Relaxed structures from a DFT study of these cases:
- a 2-atom Au cluster on Ta(110)
- a single Au adatom on Ta(110)
- a 3-atom Au cluster on Ta(110)
- a 4-atom Au cluster on Ta(110)
- a 5-atom Au cluster on Ta(110)
- a 6-atom Au cluster on Ta(110)

They can include metastable forms and reference structures, such as a clean host or a free molecule. Learned potentials proposed many of the starting structures, and made any amorphous part.

A slab (Au2Ta96), relaxed in PBEsol with the first 48 atoms held:
98
Lattice="11.3674 -8.038 0 7.5783 10.7173 0 0 0 25.4016" pbc="T T F"
Ta 7.579 -5.358 1.992
Ta 10.42 -5.358 1.992
Ta 3.789 -2.68 1.992
Ta 6.631 -2.68 1.992
Ta 9.473 -2.68 1.992
Ta 12.314 -2.68 1.992
Ta 0 0 1.992
Ta 2.842 0 1.992
Ta 5.684 0 1.992
Ta 8.526 0 1.992
Ta 11.367 0 1.992
Ta 14.209 0 1.992
Ta 1.895 2.68 1.992
Ta 4.737 2.68 1.992
Ta 7.579 2.68 1.992
Ta 10.42 2.68 1.992
Ta 13.262 2.68 1.992
Ta 16.104 2.68 1.992
Ta 3.789 5.358 1.992
Ta 6.631 5.358 1.992
Ta 9.473 5.358 1.992
Ta 12.314 5.358 1.992
Ta 5.684 8.038 1.992
Ta 8.526 8.038 1.992
Ta 9.473 -6.698 4.312
Ta 5.684 -4.019 4.312
Ta 8.526 -4.019 4.312
Ta 11.367 -4.019 4.312
Ta 1.895 -1.34 4.312
Ta 4.737 -1.34 4.312
Ta 7.579 -1.34 4.312
Ta 10.42 -1.34 4.312
Ta 13.262 -1.34 4.312
Ta 0.947 1.34 4.312
Ta 3.789 1.34 4.312
Ta 6.631 1.34 4.312
Ta 9.473 1.34 4.312
Ta 12.314 1.34 4.312
Ta 15.156 1.34 4.312
Ta 2.842 4.019 4.312
Ta 5.684 4.019 4.312
Ta 8.526 4.019 4.312
Ta 11.367 4.019 4.312
Ta 14.209 4.019 4.312
Ta 4.737 6.698 4.312
Ta 7.579 6.698 4.312
Ta 10.42 6.698 4.312
Ta 6.631 9.378 4.312
Ta 10.423 -5.364 6.604
Ta 3.787 -2.674 6.604
Ta 6.63 -2.677 6.604
Ta 9.46 -2.705 6.575
Ta 12.315 -2.67 6.636
Ta 15.155 -2.675 6.624
Ta 2.844 0.002 6.611
Ta 5.689 0.005 6.615
Ta 8.519 -0.019 6.598
Ta 14.203 0.001 6.63
Ta 17.043 -0.006 6.623
Ta 1.899 2.686 6.622
Ta 4.745 2.686 6.623
Ta 7.585 2.678 6.63
Ta 13.268 2.699 6.598
Ta 16.099 2.674 6.615
Ta 9.473 5.35 6.636
Ta 6.633 5.355 6.623
Ta 12.328 5.385 6.575
Ta 15.157 5.356 6.604
Ta 8.521 8.032 6.622
Ta 7.577 10.716 6.611
Ta 11.367 0.008 6.662
Ta 10.421 2.672 6.662
Ta 9.477 -6.699 8.832
Ta 11.375 -4.05 8.847
Ta 5.682 -4.006 8.832
Ta 8.527 -4.032 8.832
Ta 1.896 -1.337 8.837
Ta 4.732 -1.339 8.832
Ta 7.564 -1.343 8.846
Ta 0.947 1.338 8.837
Ta 3.79 1.332 8.83
Ta 17.998 1.347 8.83
Ta 2.847 4.029 8.845
Ta 14.223 4.023 8.846
Ta 7.573 6.689 8.846
Ta 10.412 6.729 8.847
Ta 10.363 -1.456 8.85
Ta 13.242 -1.306 8.904
Ta 16.091 -1.349 8.851
Ta 9.43 1.223 8.898
Ta 15.156 1.326 8.856
Ta 6.631 1.353 8.856
Ta 12.358 1.456 8.898
Ta 5.696 4.029 8.852
Ta 8.546 3.985 8.904
Ta 11.424 4.135 8.851
Au 11.416 -0.084 10.878
Au 10.37 2.764 10.878

A slab (Au3Ta96), relaxed in r2SCAN+rVV10 with the first 48 atoms held:
99
Lattice="11.4114 -8.0691 0 7.6076 10.7588 0 0 0 25.5" pbc="T T F"
Ta 7.608 -5.379 2
Ta 10.46 -5.379 2
Ta 3.804 -2.69 2
Ta 6.657 -2.69 2
Ta 9.51 -2.69 2
Ta 12.362 -2.69 2
Ta 0 0 2
Ta 2.853 0 2
Ta 5.706 0 2
Ta 8.559 0 2
Ta 11.411 0 2
Ta 14.264 0 2
Ta 1.902 2.69 2
Ta 4.755 2.69 2
Ta 7.608 2.69 2
Ta 10.46 2.69 2
Ta 13.313 2.69 2
Ta 16.166 2.69 2
Ta 3.804 5.379 2
Ta 6.657 5.379 2
Ta 9.51 5.379 2
Ta 12.362 5.379 2
Ta 5.706 8.069 2
Ta 8.559 8.069 2
Ta 9.51 -6.724 4.329
Ta 5.706 -4.035 4.329
Ta 8.559 -4.035 4.329
Ta 11.411 -4.035 4.329
Ta 1.902 -1.345 4.329
Ta 4.755 -1.345 4.329
Ta 7.608 -1.345 4.329
Ta 10.46 -1.345 4.329
Ta 13.313 -1.345 4.329
Ta 0.951 1.345 4.329
Ta 3.804 1.345 4.329
Ta 6.657 1.345 4.329
Ta 9.51 1.345 4.329
Ta 12.362 1.345 4.329
Ta 15.215 1.345 4.329
Ta 2.853 4.035 4.329
Ta 5.706 4.035 4.329
Ta 8.559 4.035 4.329
Ta 11.411 4.035 4.329
Ta 14.264 4.035 4.329
Ta 4.755 6.724 4.329
Ta 7.608 6.724 4.329
Ta 10.46 6.724 4.329
Ta 6.657 9.414 4.329
Ta 7.612 -5.373 6.642
Ta 3.807 -2.681 6.636
Ta 6.661 -2.678 6.645
Ta 2.83 -0.012 6.617
Ta 5.688 -0.01 6.626
Ta 14.26 -0.011 6.645
Ta 13.309 2.683 6.642
Ta 16.158 2.687 6.631
Ta 18.995 2.67 6.596
Ta 3.822 5.389 6.626
Ta 6.679 5.392 6.617
Ta 9.534 5.399 6.597
Ta 12.371 5.382 6.631
Ta 5.702 8.061 6.637
Ta 8.559 8.069 6.624
Ta 10.466 -5.372 6.662
Ta 9.515 -2.682 6.655
Ta 12.368 -2.693 6.66
Ta 8.553 0.004 6.66
Ta 11.406 -0.008 6.655
Ta 1.91 2.696 6.694
Ta 4.755 2.69 6.704
Ta 7.6 2.684 6.694
Ta 10.455 2.683 6.662
Ta 12.249 -6.819 8.883
Ta 5.706 -4.035 8.863
Ta 8.561 -4.025 8.879
Ta 11.446 -4.041 8.937
Ta 13.302 -1.35 8.899
Ta 4.758 -1.341 8.889
Ta 7.619 -1.339 8.899
Ta 10.46 -1.345 8.898
Ta 3.679 1.267 8.936
Ta 6.549 1.26 8.946
Ta 12.36 1.336 8.879
Ta 15.216 1.346 8.863
Ta 18.06 1.344 8.867
Ta 9.474 1.353 8.937
Ta 11.451 4.038 8.883
Ta 14.265 4.034 8.872
Ta 17.078 4.031 8.883
Ta 2.961 4.119 8.946
Ta 5.831 4.112 8.936
Ta 8.673 4.13 8.883
Ta 4.751 6.721 8.889
Ta 7.617 6.737 8.877
Ta 10.469 6.726 8.867
Ta 9.5 9.402 8.878
Au 13.211 -5.36 10.913
Au 7.704 2.675 10.913
Au 4.752 2.692 10.967

A slab (Au3Ta96), relaxed in r2SCAN+rVV10 with the first 48 atoms held:
99
Lattice="11.4114 -8.0691 0 7.6076 10.7588 0 0 0 25.5" pbc="T T F"
Ta 7.608 -5.379 2
Ta 10.46 -5.379 2
Ta 3.804 -2.69 2
Ta 6.657 -2.69 2
Ta 9.51 -2.69 2
Ta 12.362 -2.69 2
Ta 0 0 2
Ta 2.853 0 2
Ta 5.706 0 2
Ta 8.559 0 2
Ta 11.411 0 2
Ta 14.264 0 2
Ta 1.902 2.69 2
Ta 4.755 2.69 2
Ta 7.608 2.69 2
Ta 10.46 2.69 2
Ta 13.313 2.69 2
Ta 16.166 2.69 2
Ta 3.804 5.379 2
Ta 6.657 5.379 2
Ta 9.51 5.379 2
Ta 12.362 5.379 2
Ta 5.706 8.069 2
Ta 8.559 8.069 2
Ta 9.51 -6.724 4.329
Ta 5.706 -4.035 4.329
Ta 8.559 -4.035 4.329
Ta 11.411 -4.035 4.329
Ta 1.902 -1.345 4.329
Ta 4.755 -1.345 4.329
Ta 7.608 -1.345 4.329
Ta 10.46 -1.345 4.329
Ta 13.313 -1.345 4.329
Ta 0.951 1.345 4.329
Ta 3.804 1.345 4.329
Ta 6.657 1.345 4.329
Ta 9.51 1.345 4.329
Ta 12.362 1.345 4.329
Ta 15.215 1.345 4.329
Ta 2.853 4.035 4.329
Ta 5.706 4.035 4.329
Ta 8.559 4.035 4.329
Ta 11.411 4.035 4.329
Ta 14.264 4.035 4.329
Ta 4.755 6.724 4.329
Ta 7.608 6.724 4.329
Ta 10.46 6.724 4.329
Ta 6.657 9.414 4.329
Ta 10.448 -5.388 6.627
Ta 3.807 -2.683 6.643
Ta 6.653 -2.705 6.627
Ta 0.005 0.006 6.643
Ta 11.421 0.014 6.638
Ta 14.278 0.015 6.607
Ta 10.47 2.707 6.607
Ta 13.311 2.687 6.623
Ta 16.171 2.686 6.626
Ta 9.507 5.383 6.631
Ta 12.358 5.383 6.626
Ta 15.197 5.353 6.597
Ta 5.71 8.068 6.631
Ta 8.56 8.071 6.634
Ta 13.312 -5.374 6.659
Ta 9.517 -2.679 6.703
Ta 12.356 -2.691 6.69
Ta 15.206 -2.696 6.663
Ta 2.861 0.011 6.652
Ta 5.711 0.001 6.659
Ta 8.559 -0.006 6.69
Ta 4.754 2.688 6.654
Ta 7.605 2.679 6.662
Ta 6.65 5.37 6.654
Ta 8.477 -4.151 8.891
Ta 11.322 -4.101 8.937
Ta 14.231 -4.033 8.943
Ta 7.575 -1.451 8.938
Ta 4.749 -1.333 8.891
Ta 13.383 -1.271 8.895
Ta 0.964 1.343 8.891
Ta 6.668 1.314 8.942
Ta 15.226 1.346 8.864
Ta 3.818 1.366 8.898
Ta 9.556 1.434 8.896
Ta 12.377 1.365 8.894
Ta 5.693 4.018 8.897
Ta 11.409 4.045 8.864
Ta 14.256 4.022 8.862
Ta 17.124 4.009 8.878
Ta 8.556 4.064 8.876
Ta 4.784 6.733 8.876
Ta 7.611 6.729 8.873
Ta 10.457 6.725 8.87
Ta 13.288 6.722 8.879
Ta 6.659 9.411 8.87
Ta 9.505 9.407 8.866
Ta 10.54 -1.233 8.966
Au 12.499 -2.751 10.941
Au 9.473 -2.735 10.944
Au 8.451 0.111 10.942

A slab (Au3Ta96), relaxed in r2SCAN+rVV10 with the first 48 atoms held:
99
Lattice="11.4114 -8.0691 0 7.6076 10.7588 0 0 0 25.5" pbc="T T F"
Ta 7.608 -5.379 2
Ta 10.46 -5.379 2
Ta 3.804 -2.69 2
Ta 6.657 -2.69 2
Ta 9.51 -2.69 2
Ta 12.362 -2.69 2
Ta 0 0 2
Ta 2.853 0 2
Ta 5.706 0 2
Ta 8.559 0 2
Ta 11.411 0 2
Ta 14.264 0 2
Ta 1.902 2.69 2
Ta 4.755 2.69 2
Ta 7.608 2.69 2
Ta 10.46 2.69 2
Ta 13.313 2.69 2
Ta 16.166 2.69 2
Ta 3.804 5.379 2
Ta 6.657 5.379 2
Ta 9.51 5.379 2
Ta 12.362 5.379 2
Ta 5.706 8.069 2
Ta 8.559 8.069 2
Ta 9.51 -6.724 4.329
Ta 5.706 -4.035 4.329
Ta 8.559 -4.035 4.329
Ta 11.411 -4.035 4.329
Ta 1.902 -1.345 4.329
Ta 4.755 -1.345 4.329
Ta 7.608 -1.345 4.329
Ta 10.46 -1.345 4.329
Ta 13.313 -1.345 4.329
Ta 0.951 1.345 4.329
Ta 3.804 1.345 4.329
Ta 6.657 1.345 4.329
Ta 9.51 1.345 4.329
Ta 12.362 1.345 4.329
Ta 15.215 1.345 4.329
Ta 2.853 4.035 4.329
Ta 5.706 4.035 4.329
Ta 8.559 4.035 4.329
Ta 11.411 4.035 4.329
Ta 14.264 4.035 4.329
Ta 4.755 6.724 4.329
Ta 7.608 6.724 4.329
Ta 10.46 6.724 4.329
Ta 6.657 9.414 4.329
Ta 10.442 -5.393 6.611
Ta 13.299 -5.385 6.63
Ta 3.803 -2.688 6.638
Ta 6.655 -2.685 6.647
Ta 0.002 -0.001 6.632
Ta 2.854 0.006 6.645
Ta 14.279 0.006 6.629
Ta 13.312 2.684 6.645
Ta 16.164 2.691 6.632
Ta 9.511 5.374 6.647
Ta 12.364 5.378 6.638
Ta 15.21 5.38 6.635
Ta 5.725 8.083 6.611
Ta 8.564 8.068 6.635
Ta 9.511 -2.686 6.657
Ta 12.366 -2.686 6.68
Ta 5.707 0.008 6.651
Ta 8.559 0.001 6.653
Ta 11.412 -0.005 6.656
Ta 4.754 2.694 6.655
Ta 7.607 2.689 6.653
Ta 10.459 2.682 6.651
Ta 3.801 5.377 6.68
Ta 6.656 5.376 6.657
Ta 11.329 -4.09 8.891
Ta 14.198 -4.096 8.928
Ta 5.705 -4.035 8.875
Ta 8.527 -4.034 8.883
Ta 10.492 -1.363 8.937
Ta 4.742 -1.347 8.868
Ta 7.599 -1.337 8.883
Ta 13.381 -1.282 8.929
Ta 0.95 1.335 8.871
Ta 9.503 1.335 8.89
Ta 12.35 1.337 8.889
Ta 3.816 1.353 8.889
Ta 6.663 1.354 8.89
Ta 15.216 1.355 8.87
Ta 8.568 4.026 8.883
Ta 11.424 4.037 8.868
Ta 14.264 4.037 8.873
Ta 17.1 4.036 8.865
Ta 5.675 4.051 8.938
Ta 7.639 6.723 8.883
Ta 10.462 6.725 8.875
Ta 4.838 6.779 8.889
Ta 6.674 9.412 8.865
Ta 9.509 9.412 8.873
Au 12.206 -2.596 10.945
Au 3.961 5.292 10.944
Au 13.791 -2.66 13.06

A slab (Au3Ta96), relaxed in r2SCAN+rVV10 with the first 48 atoms held:
99
Lattice="11.4114 -8.0691 0 7.6076 10.7588 0 0 0 25.5" pbc="T T F"
Ta 7.608 -5.379 2
Ta 10.46 -5.379 2
Ta 3.804 -2.69 2
Ta 6.657 -2.69 2
Ta 9.51 -2.69 2
Ta 12.362 -2.69 2
Ta 0 0 2
Ta 2.853 0 2
Ta 5.706 0 2
Ta 8.559 0 2
Ta 11.411 0 2
Ta 14.264 0 2
Ta 1.902 2.69 2
Ta 4.755 2.69 2
Ta 7.608 2.69 2
Ta 10.46 2.69 2
Ta 13.313 2.69 2
Ta 16.166 2.69 2
Ta 3.804 5.379 2
Ta 6.657 5.379 2
Ta 9.51 5.379 2
Ta 12.362 5.379 2
Ta 5.706 8.069 2
Ta 8.559 8.069 2
Ta 9.51 -6.724 4.329
Ta 5.706 -4.035 4.329
Ta 8.559 -4.035 4.329
Ta 11.411 -4.035 4.329
Ta 1.902 -1.345 4.329
Ta 4.755 -1.345 4.329
Ta 7.608 -1.345 4.329
Ta 10.46 -1.345 4.329
Ta 13.313 -1.345 4.329
Ta 0.951 1.345 4.329
Ta 3.804 1.345 4.329
Ta 6.657 1.345 4.329
Ta 9.51 1.345 4.329
Ta 12.362 1.345 4.329
Ta 15.215 1.345 4.329
Ta 2.853 4.035 4.329
Ta 5.706 4.035 4.329
Ta 8.559 4.035 4.329
Ta 11.411 4.035 4.329
Ta 14.264 4.035 4.329
Ta 4.755 6.724 4.329
Ta 7.608 6.724 4.329
Ta 10.46 6.724 4.329
Ta 6.657 9.414 4.329
Ta 7.606 -5.378 6.632
Ta 10.454 -5.402 6.611
Ta 3.805 -2.69 6.638
Ta 6.662 -2.688 6.642
Ta 9.509 -2.708 6.632
Ta 2.858 0 6.646
Ta 5.713 0.003 6.648
Ta 14.264 0.014 6.633
Ta 17.112 -0.003 6.646
Ta 13.323 2.715 6.607
Ta 16.169 2.688 6.633
Ta 9.504 5.379 6.647
Ta 12.359 5.385 6.633
Ta 8.556 8.069 6.638
Ta 7.609 10.754 6.635
Ta 12.367 -2.684 6.687
Ta 15.213 -2.689 6.658
Ta 8.565 0 6.654
Ta 11.412 -0.004 6.683
Ta 1.904 2.689 6.655
Ta 4.755 2.691 6.653
Ta 7.607 2.688 6.652
Ta 10.459 2.686 6.658
Ta 6.649 5.375 6.651
Ta 11.381 -4.135 8.889
Ta 8.546 -4.045 8.878
Ta 14.259 -4.036 8.928
Ta 4.76 -1.355 8.868
Ta 10.412 -1.421 8.921
Ta 7.608 -1.335 8.886
Ta 0.963 1.31 8.884
Ta 3.818 1.331 8.886
Ta 6.664 1.349 8.891
Ta 9.532 1.314 8.94
Ta 15.224 1.346 8.871
Ta 12.392 1.458 8.884
Ta 5.706 4.023 8.891
Ta 8.55 4.036 8.882
Ta 17.125 4.022 8.867
Ta 11.399 4.069 8.882
Ta 14.259 4.05 8.865
Ta 4.758 6.71 8.893
Ta 7.606 6.739 8.87
Ta 10.461 6.725 8.876
Ta 13.311 6.723 8.871
Ta 6.66 9.416 8.875
Ta 9.508 9.412 8.876
Ta 13.349 -1.245 8.954
Au 12.61 -2.881 10.933
Au 11.348 0.111 10.926
Au 12.823 -1.011 12.804

A slab (Au3Ta96), relaxed in RPBE with the first 48 atoms held:
99
Lattice="11.5673 -8.1793 0 7.7115 10.9058 0 0 0 25.8483" pbc="T T F"
Ta 7.712 -5.453 2.027
Ta 10.603 -5.452 2.027
Ta 3.856 -2.727 2.027
Ta 6.748 -2.727 2.027
Ta 9.64 -2.727 2.027
Ta 12.531 -2.727 2.027
Ta 0 0 2.027
Ta 2.892 0 2.027
Ta 5.784 0 2.027
Ta 8.676 0 2.027
Ta 11.567 0 2.027
Ta 14.459 0 2.027
Ta 1.928 2.727 2.027
Ta 4.82 2.727 2.027
Ta 7.712 2.727 2.027
Ta 10.603 2.727 2.027
Ta 13.495 2.727 2.027
Ta 16.387 2.727 2.027
Ta 3.856 5.452 2.027
Ta 6.748 5.452 2.027
Ta 9.64 5.452 2.027
Ta 12.531 5.452 2.027
Ta 5.784 8.179 2.027
Ta 8.676 8.179 2.027
Ta 9.64 -6.816 4.388
Ta 5.784 -4.09 4.388
Ta 8.676 -4.09 4.388
Ta 11.567 -4.09 4.388
Ta 1.928 -1.363 4.388
Ta 4.82 -1.363 4.388
Ta 7.712 -1.363 4.388
Ta 10.603 -1.363 4.388
Ta 13.495 -1.363 4.388
Ta 0.964 1.363 4.388
Ta 3.856 1.363 4.388
Ta 6.748 1.363 4.388
Ta 9.64 1.363 4.388
Ta 12.531 1.363 4.388
Ta 15.423 1.363 4.388
Ta 2.892 4.09 4.388
Ta 5.784 4.09 4.388
Ta 8.676 4.09 4.388
Ta 11.567 4.09 4.388
Ta 14.459 4.09 4.388
Ta 4.82 6.816 4.388
Ta 7.712 6.816 4.388
Ta 10.603 6.816 4.388
Ta 6.748 9.542 4.388
Ta 7.715 -5.446 6.732
Ta 3.859 -2.717 6.728
Ta 6.75 -2.713 6.735
Ta 9.643 -2.718 6.743
Ta 12.537 -2.733 6.749
Ta 2.871 -0.009 6.709
Ta 5.767 -0.004 6.72
Ta 8.67 0.007 6.749
Ta 11.564 -0.008 6.743
Ta 14.457 -0.013 6.735
Ta 13.492 2.719 6.732
Ta 16.38 2.724 6.721
Ta 19.256 2.708 6.689
Ta 3.873 5.457 6.721
Ta 6.769 5.462 6.709
Ta 9.662 5.471 6.69
Ta 12.539 5.456 6.722
Ta 5.781 8.17 6.728
Ta 8.676 8.179 6.716
Ta 10.609 -5.446 6.752
Ta 1.937 2.732 6.784
Ta 4.82 2.726 6.796
Ta 7.703 2.721 6.785
Ta 10.597 2.72 6.752
Ta 12.43 -6.901 9.003
Ta 8.675 -4.08 8.984
Ta 11.594 -4.094 9.045
Ta 10.604 -1.363 8.998
Ta 13.488 -1.378 9.002
Ta 4.823 -1.349 8.993
Ta 7.719 -1.348 9.002
Ta 9.613 1.368 9.045
Ta 12.532 1.353 8.984
Ta 15.426 1.364 8.972
Ta 18.311 1.365 8.973
Ta 11.603 4.093 8.991
Ta 14.459 4.09 8.981
Ta 17.315 4.087 8.991
Ta 8.776 4.175 9.003
Ta 4.817 6.802 8.993
Ta 7.718 6.822 8.982
Ta 10.607 6.815 8.973
Ta 13.493 6.816 8.972
Ta 9.633 9.537 8.982
Ta 3.737 1.295 9.055
Ta 6.647 1.295 9.073
Ta 2.99 4.158 9.073
Ta 5.901 4.158 9.054
Au 13.287 -5.371 11.11
Au 7.921 2.641 11.109
Au 4.818 2.728 11.145

A slab (Au3Ta96), relaxed in PBEsol with the first 48 atoms held:
99
Lattice="11.3674 -8.038 0 7.5783 10.7173 0 0 0 25.4016" pbc="T T F"
Ta 7.579 -5.358 1.992
Ta 10.42 -5.358 1.992
Ta 3.789 -2.68 1.992
Ta 6.631 -2.68 1.992
Ta 9.473 -2.68 1.992
Ta 12.314 -2.68 1.992
Ta 0 0 1.992
Ta 2.842 0 1.992
Ta 5.684 0 1.992
Ta 8.526 0 1.992
Ta 11.367 0 1.992
Ta 14.209 0 1.992
Ta 1.895 2.68 1.992
Ta 4.737 2.68 1.992
Ta 7.579 2.68 1.992
Ta 10.42 2.68 1.992
Ta 13.262 2.68 1.992
Ta 16.104 2.68 1.992
Ta 3.789 5.358 1.992
Ta 6.631 5.358 1.992
Ta 9.473 5.358 1.992
Ta 12.314 5.358 1.992
Ta 5.684 8.038 1.992
Ta 8.526 8.038 1.992
Ta 9.473 -6.698 4.312
Ta 5.684 -4.019 4.312
Ta 8.526 -4.019 4.312
Ta 11.367 -4.019 4.312
Ta 1.895 -1.34 4.312
Ta 4.737 -1.34 4.312
Ta 7.579 -1.34 4.312
Ta 10.42 -1.34 4.312
Ta 13.262 -1.34 4.312
Ta 0.947 1.34 4.312
Ta 3.789 1.34 4.312
Ta 6.631 1.34 4.312
Ta 9.473 1.34 4.312
Ta 12.314 1.34 4.312
Ta 15.156 1.34 4.312
Ta 2.842 4.019 4.312
Ta 5.684 4.019 4.312
Ta 8.526 4.019 4.312
Ta 11.367 4.019 4.312
Ta 14.209 4.019 4.312
Ta 4.737 6.698 4.312
Ta 7.579 6.698 4.312
Ta 10.42 6.698 4.312
Ta 6.631 9.378 4.312
Ta 7.583 -5.352 6.614
Ta 10.426 -5.351 6.634
Ta 3.793 -2.671 6.608
Ta 6.637 -2.668 6.617
Ta 9.479 -2.672 6.628
Ta 12.32 -2.685 6.634
Ta 2.82 -0.01 6.59
Ta 5.667 -0.008 6.598
Ta 8.521 0.006 6.634
Ta 11.361 -0.007 6.628
Ta 14.203 -0.011 6.617
Ta 10.414 2.671 6.634
Ta 13.257 2.672 6.614
Ta 16.095 2.677 6.603
Ta 18.921 2.66 6.568
Ta 3.806 5.367 6.598
Ta 6.653 5.369 6.59
Ta 9.498 5.378 6.568
Ta 12.324 5.361 6.603
Ta 5.68 8.029 6.608
Ta 8.526 8.038 6.596
Ta 1.903 2.686 6.665
Ta 4.737 2.679 6.678
Ta 7.57 2.673 6.666
Ta 12.202 -6.789 8.843
Ta 5.687 -4.02 8.824
Ta 8.531 -4.011 8.84
Ta 4.74 -1.335 8.847
Ta 12.309 1.332 8.84
Ta 15.154 1.341 8.824
Ta 17.988 1.336 8.825
Ta 11.405 4.021 8.842
Ta 14.209 4.019 8.834
Ta 17.014 4.017 8.842
Ta 8.639 4.11 8.843
Ta 4.733 6.694 8.847
Ta 7.588 6.708 8.835
Ta 10.431 6.702 8.825
Ta 9.463 9.368 8.835
Ta 11.403 -4.031 8.905
Ta 7.59 -1.333 8.857
Ta 10.42 -1.339 8.858
Ta 13.25 -1.346 8.857
Ta 3.666 1.263 8.905
Ta 6.524 1.255 8.912
Ta 9.436 1.352 8.905
Ta 2.949 4.104 8.912
Ta 5.807 4.095 8.905
Au 13.193 -5.363 10.87
Au 4.736 2.68 10.935
Au 7.645 2.685 10.87

A slab (Au3Ta96), relaxed in RPBE with the first 48 atoms held:
99
Lattice="11.5673 -8.1793 0 7.7115 10.9058 0 0 0 25.8483" pbc="T T F"
Ta 7.712 -5.453 2.027
Ta 10.603 -5.452 2.027
Ta 3.856 -2.727 2.027
Ta 6.748 -2.727 2.027
Ta 9.64 -2.727 2.027
Ta 12.531 -2.727 2.027
Ta 0 0 2.027
Ta 2.892 0 2.027
Ta 5.784 0 2.027
Ta 8.676 0 2.027
Ta 11.567 0 2.027
Ta 14.459 0 2.027
Ta 1.928 2.727 2.027
Ta 4.82 2.727 2.027
Ta 7.712 2.727 2.027
Ta 10.603 2.727 2.027
Ta 13.495 2.727 2.027
Ta 16.387 2.727 2.027
Ta 3.856 5.452 2.027
Ta 6.748 5.452 2.027
Ta 9.64 5.452 2.027
Ta 12.531 5.452 2.027
Ta 5.784 8.179 2.027
Ta 8.676 8.179 2.027
Ta 9.64 -6.816 4.388
Ta 5.784 -4.09 4.388
Ta 8.676 -4.09 4.388
Ta 11.567 -4.09 4.388
Ta 1.928 -1.363 4.388
Ta 4.82 -1.363 4.388
Ta 7.712 -1.363 4.388
Ta 10.603 -1.363 4.388
Ta 13.495 -1.363 4.388
Ta 0.964 1.363 4.388
Ta 3.856 1.363 4.388
Ta 6.748 1.363 4.388
Ta 9.64 1.363 4.388
Ta 12.531 1.363 4.388
Ta 15.423 1.363 4.388
Ta 2.892 4.09 4.388
Ta 5.784 4.09 4.388
Ta 8.676 4.09 4.388
Ta 11.567 4.09 4.388
Ta 14.459 4.09 4.388
Ta 4.82 6.816 4.388
Ta 7.712 6.816 4.388
Ta 10.603 6.816 4.388
Ta 6.748 9.542 4.388
Ta 10.585 -5.466 6.703
Ta 13.481 -5.457 6.722
Ta 3.855 -2.725 6.73
Ta 6.747 -2.722 6.738
Ta 9.642 -2.723 6.748
Ta 0.002 -0.001 6.723
Ta 2.893 0.006 6.735
Ta 5.785 0.008 6.741
Ta 8.676 0.001 6.742
Ta 11.568 -0.006 6.747
Ta 14.473 0.004 6.722
Ta 4.819 2.732 6.747
Ta 7.712 2.726 6.743
Ta 10.603 2.719 6.741
Ta 13.494 2.72 6.735
Ta 16.385 2.728 6.723
Ta 6.745 5.45 6.748
Ta 9.64 5.448 6.738
Ta 12.532 5.452 6.73
Ta 15.418 5.454 6.726
Ta 5.802 8.193 6.703
Ta 8.681 8.178 6.726
Ta 12.536 -2.723 6.773
Ta 15.419 -2.73 6.773
Ta 5.783 -4.09 8.986
Ta 8.646 -4.089 8.993
Ta 11.488 -4.141 9.008
Ta 14.396 -4.148 9.048
Ta 4.808 -1.365 8.979
Ta 7.704 -1.354 8.992
Ta 10.635 -1.382 9.049
Ta 13.559 -1.304 9.049
Ta 0.963 1.355 8.979
Ta 3.867 1.372 8.997
Ta 6.754 1.374 8.998
Ta 9.633 1.352 8.998
Ta 12.52 1.355 8.997
Ta 15.424 1.371 8.979
Ta 5.751 4.108 9.049
Ta 8.683 4.081 8.992
Ta 11.579 4.092 8.979
Ta 14.459 4.092 8.984
Ta 17.334 4.092 8.975
Ta 7.742 6.815 8.993
Ta 10.604 6.817 8.986
Ta 4.9 6.868 9.007
Ta 6.764 9.54 8.975
Ta 9.64 9.541 8.984
Au 12.354 -2.623 11.126
Au 4.032 5.353 11.126
Au 13.978 -2.714 13.303
